Relaxed structures: I4/mmm Ba2PbO4(001) on Pm-3m BaSnO3(100)

5 cells of Ba2PbO4(001) on 5 of BaSnO3(100), with [210] along [012]; the film is strained by −4.3% and −4.3% in the plane and +3.5% along its normal. The learned potential PET-MAD placed the film on the substrate, for up to three pairs of terminations. DFT then relaxed up to 6 Å on each side of the interface, with the rest of the substrate held and the rest of the film rigid, and the same atoms of each slab alone.

The interface (55 Ba, 135 O, 15 Pb and 25 Sn atoms), relaxed in r2SCAN+rVV10:
230
Lattice="4.1233 8.2465 0 -8.2465 4.1233 0 0 0 53.76" pbc="T T F"
O -2.065 2.06 7.137
O -6.188 6.183 7.137
O -2.065 6.183 7.137
O 2.059 6.183 7.137
O -2.065 10.307 7.137
Ba -8.245 4.122 7.261
Ba -4.122 4.122 7.261
Ba 0.001 4.122 7.261
Ba -4.122 8.245 7.261
Ba 0.001 8.245 7.261
Sn -2.063 2.059 9.176
O 0 2.06 9.197
O -6.184 4.122 9.197
O -2.061 4.122 9.197
Sn -6.186 6.183 9.176
O -4.123 6.183 9.197
Sn -2.063 6.183 9.176
O 0 6.183 9.197
Sn 2.061 6.183 9.176
O -6.184 8.245 9.197
O -2.061 8.245 9.197
O 2.062 8.245 9.197
O -4.123 10.307 9.197
Sn -2.063 10.306 9.176
O 0 10.307 9.197
O -2.063 2.062 11.246
O -6.186 6.185 11.246
O -2.063 6.185 11.246
O 2.061 6.185 11.246
O -2.063 10.309 11.246
Ba -4.126 4.12 11.275
Ba -0.003 4.12 11.275
Ba -4.126 8.244 11.275
Ba -0.002 8.244 11.275
Ba 4.121 8.244 11.275
O -4.123 2.062 13.31
Sn -2.062 2.062 13.31
O 0 2.062 13.31
O -6.185 4.123 13.31
O -2.062 4.123 13.31
O 2.062 4.123 13.31
Sn -6.185 6.185 13.31
O -4.123 6.185 13.31
Sn -2.062 6.185 13.31
O 0 6.185 13.31
Sn 2.062 6.185 13.31
O -2.062 8.247 13.31
O 2.062 8.246 13.31
O -4.123 10.308 13.31
Sn -2.062 10.308 13.31
Ba 0 0 15.371
O -2.062 2.062 15.371
Ba -4.123 4.123 15.371
Ba 0 4.123 15.371
O -6.185 6.185 15.371
O -2.062 6.185 15.371
O 2.062 6.185 15.371
Ba -4.123 8.246 15.371
Ba 0 8.246 15.371
O -2.062 10.308 15.371
O -4.123 2.062 17.433
Sn -2.062 2.062 17.433
O 0 2.062 17.433
O -6.185 4.123 17.433
O -2.062 4.123 17.433
O 2.062 4.123 17.433
Sn -6.185 6.185 17.433
O -4.123 6.185 17.433
Sn -2.062 6.185 17.433
O 0 6.185 17.433
Sn 2.062 6.185 17.433
O -2.062 8.247 17.433
O 2.062 8.246 17.433
O -4.123 10.308 17.433
Sn -2.062 10.308 17.433
Ba 0 0 19.494
O -2.062 2.062 19.494
Ba -4.123 4.123 19.494
Ba 0 4.123 19.494
O -6.185 6.185 19.494
O -2.062 6.185 19.494
O 2.062 6.185 19.494
Ba -4.123 8.246 19.494
Ba 0 8.246 19.494
O -2.062 10.308 19.494
O -0.016 2.05 21.445
O -4.096 2.053 21.546
Sn -2.046 2.054 21.542
O -6.174 4.118 21.528
Sn -6.209 6.186 21.518
O -2.064 8.248 21.539
Sn -2.043 10.306 21.523
O -2.053 4.136 21.585
O 2.062 4.136 21.571
O -4.133 6.196 21.602
Sn -2.06 6.202 21.582
O 0.006 6.187 21.601
Sn 2.06 6.18 21.584
O 2.065 8.228 21.595
O -4.126 10.316 21.582
O -6.429 6.192 23.511
O -2.03 10.297 23.54
O -1.959 2.022 23.604
Ba -4.056 4.117 23.569
Ba 4.072 8.183 23.642
Ba -0.012 4.229 23.721
O -2.001 6.238 23.681
Ba -4.122 8.283 23.658
O 2.06 6.182 23.756
Ba 0.029 8.176 23.766
O -4.201 6.146 25.328
Sn -6.194 6.126 25.447
Sn -2.006 10.354 25.512
Sn -1.999 2.086 25.607
O -6.055 4.118 25.562
O -2.119 4.089 25.649
O -4.088 2.146 25.684
O -2.073 8.354 25.734
O -4.041 10.341 25.719
Sn -2.177 6.229 25.784
O -0.033 6.183 25.827
O -6.174 8.132 25.765
O 0.06 1.999 25.938
Sn 2.089 6.125 25.896
O 2.087 8.32 25.859
O -2.695 6.293 27.713
O 2.224 5.983 27.909
Ba -3.906 3.855 28.005
Ba 1.417 3.134 28.43
Ba -3.199 9.297 28.368
O -6.799 3.73 28.511
Ba 2.914 8.559 28.511
O -1.298 3.079 28.602
Ba -0.368 6.535 28.573
O -0.126 9.297 28.684
O -5.048 5.433 29.932
O -4.9 8.173 30.087
O 0.564 4.663 30.414
O -2.007 7.958 30.507
O 0.286 1.658 30.605
Pb -6.659 4.117 30.575
Pb -1.112 3.296 30.692
Pb -3.568 6.621 30.742
O 1.217 7.488 30.663
Pb -0.163 9.162 30.747
Pb 2.318 5.731 30.818
O -4.202 10.972 30.754
O -2.249 5.044 30.965
O -1.312 10.838 31.235
O -2.623 2.041 31.359
Ba -0.557 6.199 32.706
Ba -6.479 6.99 32.738
Ba 2.844 8.617 32.718
Ba -3.86 3.816 32.823
Ba -2.997 9.499 32.759
O -0.803 3.418 32.932
O -6.732 4.342 32.885
O -3.717 6.734 32.886
O -0.329 8.823 32.942
O 2.286 5.637 32.952
O -3.888 3.717 35.35
O -0.589 6.191 35.35
O -6.362 7.016 35.35
O 2.709 8.665 35.35
O -3.063 9.49 35.35
Ba -1 3.309 35.543
Ba -6.772 4.133 35.543
Ba 2.299 5.783 35.543
Ba -3.474 6.608 35.543
Ba -0.175 9.081 35.543
O 0.235 1.659 37.574
O -2.646 2.074 37.569
Pb -3.888 3.718 37.571
O 0.653 4.547 37.569
O -2.239 4.957 37.574
O -5.12 5.372 37.569
Pb -0.589 6.192 37.571
Pb -6.362 7.017 37.571
O 1.06 7.431 37.574
O -1.821 7.846 37.569
O -4.713 8.256 37.574
Pb 2.71 8.666 37.571
Pb -3.063 9.491 37.571
O -1.414 10.73 37.574
O -4.295 11.145 37.569
Ba -1 3.308 39.599
Ba -6.772 4.133 39.599
Ba 2.299 5.783 39.599
Ba -3.474 6.607 39.599
Ba -0.175 9.081 39.599
O -3.889 3.718 39.794
O -0.59 6.192 39.794
O -6.363 7.016 39.794
O 2.709 8.666 39.794
O -3.064 9.49 39.794
O -1 3.311 42.199
O -6.773 4.136 42.199
O 2.298 5.785 42.199
O -3.474 6.61 42.199
O -0.175 9.084 42.199
Ba -3.892 3.718 42.387
Ba -0.593 6.192 42.387
Ba -6.366 7.016 42.387
Ba 2.706 8.666 42.387
Ba -3.067 9.491 42.387
O 0.229 1.653 44.424
O -2.655 2.077 44.438
Pb -1 3.307 44.414
Pb -6.773 4.132 44.414
O 0.644 4.551 44.438
O -2.245 4.952 44.424
O -5.129 5.376 44.438
Pb 2.299 5.781 44.414
Pb -3.474 6.606 44.414
O 1.053 7.426 44.424
O -1.83 7.85 44.438
O -4.719 8.25 44.424
Pb -0.175 9.08 44.414
O -1.421 10.724 44.424
O -4.304 11.148 44.438
Ba -3.885 3.718 46.447
Ba -0.586 6.191 46.447
Ba -6.359 7.016 46.447
Ba 2.712 8.665 46.447
Ba -3.06 9.49 46.447
O -1.001 3.306 46.596
O -6.773 4.13 46.596
O 2.298 5.78 46.596
O -3.475 6.604 46.596
O -0.176 9.078 46.596

The strained slab of I4/mmm Ba2PbO4(001) alone (30 Ba, 60 O and 15 Pb atoms), relaxed in r2SCAN+rVV10:
105
Lattice="4.1233 8.2465 0 -8.2465 4.1233 0 0 0 32" pbc="T T F"
O -0.98 3.183 7.001
O -6.755 4.28 6.999
O 2.293 5.787 6.988
O -3.611 6.613 6.973
O -0.015 9.049 6.969
Ba -3.876 3.73 7.143
Ba -0.514 6.213 7.144
Ba -3.114 9.472 7.141
Ba -6.355 6.999 7.156
Ba 2.723 8.697 7.153
O -2.193 4.98 8.994
O -1.817 7.848 8.981
O -1.433 10.712 8.967
O 0.667 4.538 9.122
Pb -3.46 6.604 9.149
Pb -0.169 9.086 9.145
O -4.294 11.153 9.08
Pb -0.99 3.307 9.171
Pb -6.759 4.136 9.168
Pb 2.309 5.786 9.17
O 1.061 7.428 9.244
O -4.691 8.263 9.207
O 0.248 1.66 9.341
O -2.662 2.1 9.279
O -5.088 5.342 9.306
Ba -3.874 3.717 11.204
Ba -0.589 6.196 11.191
Ba -6.344 7.04 11.199
Ba 2.72 8.653 11.199
Ba -3.042 9.493 11.19
O -1.004 3.404 11.392
O -6.758 4.025 11.387
O 2.324 5.782 11.389
O -3.37 6.611 11.369
O -0.261 9.097 11.366
O -3.876 3.718 13.792
O -0.577 6.192 13.792
O -6.35 7.017 13.792
O 2.721 8.666 13.792
O -3.052 9.491 13.792
Ba -0.988 3.31 13.985
Ba -6.761 4.134 13.985
Ba 2.31 5.784 13.985
Ba -3.462 6.608 13.985
Ba -0.164 9.082 13.985
O 0.247 1.66 16.016
O -2.634 2.074 16.011
Pb -3.876 3.719 16.013
O 0.664 4.548 16.011
O -2.227 4.958 16.016
O -5.108 5.373 16.011
Pb -0.577 6.193 16.013
Pb -6.35 7.018 16.013
O 1.072 7.432 16.016
O -1.81 7.847 16.011
O -4.701 8.257 16.016
Pb 2.721 8.667 16.013
Pb -3.051 9.492 16.013
O -1.402 10.731 16.016
O -4.284 11.146 16.011
Ba -0.988 3.309 18.041
Ba -6.761 4.134 18.041
Ba 2.31 5.783 18.041
Ba -3.462 6.608 18.041
Ba -0.163 9.082 18.041
O -3.877 3.719 18.236
O -0.578 6.193 18.236
O -6.351 7.017 18.236
O 2.72 8.667 18.236
O -3.052 9.491 18.236
O -0.988 3.312 20.641
O -6.761 4.136 20.641
O 2.31 5.786 20.641
O -3.462 6.611 20.641
O -0.164 9.085 20.641
Ba -3.88 3.719 20.829
Ba -0.581 6.193 20.829
Ba -6.354 7.017 20.829
Ba 2.717 8.667 20.829
Ba -3.055 9.491 20.829
O 0.24 1.654 22.866
O -2.643 2.078 22.88
Pb -0.988 3.308 22.856
Pb -6.761 4.133 22.856
O 0.655 4.552 22.88
O -2.234 4.953 22.866
O -5.117 5.377 22.88
Pb 2.31 5.782 22.856
Pb -3.462 6.607 22.856
O 1.065 7.426 22.866
O -1.819 7.851 22.88
O -4.708 8.251 22.866
Pb -0.164 9.081 22.856
O -1.409 10.725 22.866
O -4.292 11.149 22.88
Ba -3.873 3.718 24.889
Ba -0.574 6.192 24.889
Ba -6.347 7.017 24.889
Ba 2.724 8.666 24.889
Ba -3.048 9.491 24.889
O -0.989 3.307 25.038
O -6.762 4.131 25.038
O 2.31 5.781 25.038
O -3.463 6.605 25.038
O -0.164 9.079 25.038

The interface (55 Ba, 135 O, 15 Pb and 25 Sn atoms), relaxed in r2SCAN+rVV10:
230
Lattice="4.1233 8.2465 0 -8.2465 4.1233 0 0 0 53.76" pbc="T T F"
Sn -2.063 2.06 7.236
O -0.001 2.059 7.217
O -6.182 4.122 7.217
O -2.059 4.122 7.217
Sn -6.187 6.184 7.236
O -4.124 6.182 7.217
Sn -2.063 6.184 7.236
O -0.001 6.182 7.217
Sn 2.06 6.184 7.236
O -6.182 8.245 7.217
O -2.059 8.245 7.217
O 2.064 8.245 7.217
O -4.124 10.306 7.217
Sn -2.063 10.307 7.236
O -0.001 10.306 7.217
Ba -4.125 4.12 9.208
Ba -0.002 4.12 9.208
Ba -4.125 8.243 9.208
Ba -0.002 8.243 9.208
Ba 4.122 8.243 9.208
O -2.062 2.061 9.262
O -6.185 6.184 9.262
O -2.062 6.184 9.262
O 2.062 6.184 9.262
O -2.062 10.307 9.262
O -4.123 2.061 11.318
Sn -2.061 2.06 11.324
O 0.001 2.061 11.318
O -6.183 4.122 11.319
O -2.059 4.122 11.319
Sn -6.184 6.183 11.324
O -4.123 6.184 11.318
Sn -2.061 6.183 11.324
O 0.001 6.184 11.318
Sn 2.062 6.183 11.324
O -6.183 8.245 11.319
O -2.059 8.245 11.319
O 2.064 8.245 11.319
O -4.122 10.308 11.318
Sn -2.061 10.306 11.324
Ba 0 0 13.379
O -2.062 2.062 13.379
Ba -4.123 4.123 13.379
Ba 0 4.123 13.379
O -6.185 6.185 13.379
O -2.062 6.185 13.379
O 2.062 6.185 13.379
Ba -4.123 8.246 13.379
Ba 0 8.246 13.379
O -2.062 10.308 13.379
O -4.123 2.062 15.44
Sn -2.062 2.062 15.44
O 0 2.062 15.44
O -6.185 4.123 15.44
O -2.062 4.123 15.44
O 2.062 4.123 15.44
Sn -6.185 6.185 15.44
O -4.123 6.185 15.44
Sn -2.062 6.185 15.44
O 0 6.185 15.44
Sn 2.062 6.185 15.44
O -2.062 8.247 15.44
O 2.062 8.246 15.44
O -4.123 10.308 15.44
Sn -2.062 10.308 15.44
Ba 0 0 17.502
O -2.062 2.062 17.502
Ba -4.123 4.123 17.502
Ba 0 4.123 17.502
O -6.185 6.185 17.502
O -2.062 6.185 17.502
O 2.062 6.185 17.502
Ba -4.123 8.246 17.502
Ba 0 8.246 17.502
O -2.062 10.308 17.502
O -4.123 2.062 19.563
Sn -2.062 2.062 19.563
O 0 2.062 19.563
O -6.185 4.123 19.563
O -2.062 4.123 19.563
O 2.062 4.123 19.563
Sn -6.185 6.185 19.563
O -4.123 6.185 19.563
Sn -2.062 6.185 19.563
O 0 6.185 19.563
Sn 2.062 6.185 19.563
O -2.062 8.247 19.563
O 2.062 8.246 19.563
O -4.123 10.308 19.563
Sn -2.062 10.308 19.563
O -2.037 2.061 21.617
Ba -8.231 4.131 21.609
Ba -4.133 4.132 21.602
Ba 0.001 4.116 21.602
O -6.199 6.206 21.63
O -2.057 6.193 21.623
O 2.067 6.17 21.632
Ba -4.123 8.237 21.609
Ba -0.009 8.253 21.589
O -2.083 10.296 21.618
O -6.193 4.11 23.603
O -4.146 6.205 23.642
O -2.053 8.253 23.646
O 0.021 10.287 23.588
Sn -2.064 2.091 23.681
O -0.003 2.076 23.674
O -2.04 4.15 23.656
O 2.054 4.116 23.743
Sn -6.182 6.151 23.734
Sn -2.104 6.192 23.699
O -0.003 6.18 23.699
Sn 2.075 6.177 23.686
O 2.054 8.243 23.685
O -4.117 10.302 23.727
Sn -2.037 10.328 23.698
Ba -0.026 8.148 25.5
Ba 0.088 4.151 25.58
O -2.063 2.126 25.719
Ba -4.083 4.071 25.65
O -2.16 6.265 25.744
Ba 3.92 8.333 25.66
Ba -4.055 8.407 25.654
O -1.904 10.261 25.731
O -6.243 6.03 25.775
O 2.056 6.19 25.762
O -3.857 3.965 28.341
O -1.074 0.571 28.364
O -3.382 9.385 28.434
Ba -6.601 4.817 28.455
Ba 2.216 6.045 28.494
O -0.559 6.145 28.473
Ba -3.143 6.665 28.501
O 1.679 3.386 28.561
Ba -0.389 9.532 28.596
Ba -1.11 3.425 28.696
O -5.725 2.876 30.294
O 0.968 7.786 30.27
O -4.988 5.752 30.357
O -2.752 2.263 30.488
O -1.811 8.089 30.456
Pb 2.714 8.86 30.547
O 0.235 1.888 30.632
Pb -3.957 3.971 30.638
Pb -3.152 9.695 30.58
O -2.2 5.099 30.698
Pb -0.557 6.421 30.653
Pb -6.353 7.313 30.71
O -4.46 11.263 30.872
O 0.641 4.802 31.077
O -4.732 8.496 31.167
Ba -0.219 9.312 32.645
Ba -1.032 3.444 32.677
Ba -6.837 4.327 32.659
Ba 2.256 6.082 32.748
Ba -3.443 6.821 32.684
O -4.017 3.922 32.808
O 2.602 8.941 32.809
O -2.855 9.763 32.836
O -0.623 6.621 32.858
O -6.411 7.008 32.908
O -1.025 3.524 35.274
O -6.798 4.349 35.274
O 2.273 5.998 35.274
O -3.499 6.823 35.274
O -0.201 9.297 35.274
Ba -3.91 3.94 35.467
Ba -0.611 6.414 35.467
Ba -6.384 7.239 35.467
Ba 2.687 8.888 35.467
Ba -3.085 9.713 35.467
O 0.217 1.88 37.493
O -2.675 2.29 37.498
Pb -1.025 3.525 37.495
Pb -6.797 4.35 37.495
O 0.624 4.764 37.498
O -2.257 5.179 37.493
O -5.149 5.589 37.498
Pb 2.274 5.999 37.495
Pb -3.499 6.824 37.495
O 1.041 7.653 37.493
O -1.85 8.063 37.498
O -4.731 8.477 37.493
Pb -0.2 9.298 37.495
O -1.433 10.951 37.493
O -4.324 11.362 37.498
Ba -3.91 3.94 39.523
Ba -0.611 6.414 39.523
Ba -6.384 7.239 39.523
Ba 2.688 8.888 39.523
Ba -3.085 9.713 39.523
O -1.026 3.525 39.718
O -6.798 4.349 39.718
O 2.273 5.999 39.718
O -3.5 6.823 39.718
O -0.201 9.297 39.718
O -3.91 3.942 42.123
O -0.611 6.416 42.123
O -6.384 7.241 42.123
O 2.687 8.89 42.123
O -3.085 9.715 42.123
Ba -1.029 3.525 42.311
Ba -6.801 4.349 42.311
Ba 2.27 5.999 42.311
Ba -3.503 6.823 42.311
Ba -0.204 9.297 42.311
O -2.681 2.285 44.348
Pb -3.91 3.939 44.338
O 0.617 4.758 44.348
O -5.155 5.583 44.348
Pb -0.611 6.413 44.338
Pb -6.384 7.237 44.338
O -1.857 8.057 44.348
Pb 2.687 8.887 44.338
Pb -3.085 9.711 44.338
O -4.331 11.356 44.348
O 0.208 1.884 44.362
O -2.266 5.182 44.362
O 1.032 7.656 44.362
O -4.74 8.481 44.362
O -1.441 10.955 44.362
Ba -1.022 3.524 46.371
Ba -6.795 4.349 46.371
Ba 2.277 5.998 46.371
Ba -3.496 6.823 46.371
Ba -0.197 9.297 46.371
O -3.911 3.937 46.52
O -0.612 6.411 46.52
O -6.385 7.236 46.52
O 2.687 8.885 46.52
O -3.086 9.71 46.52
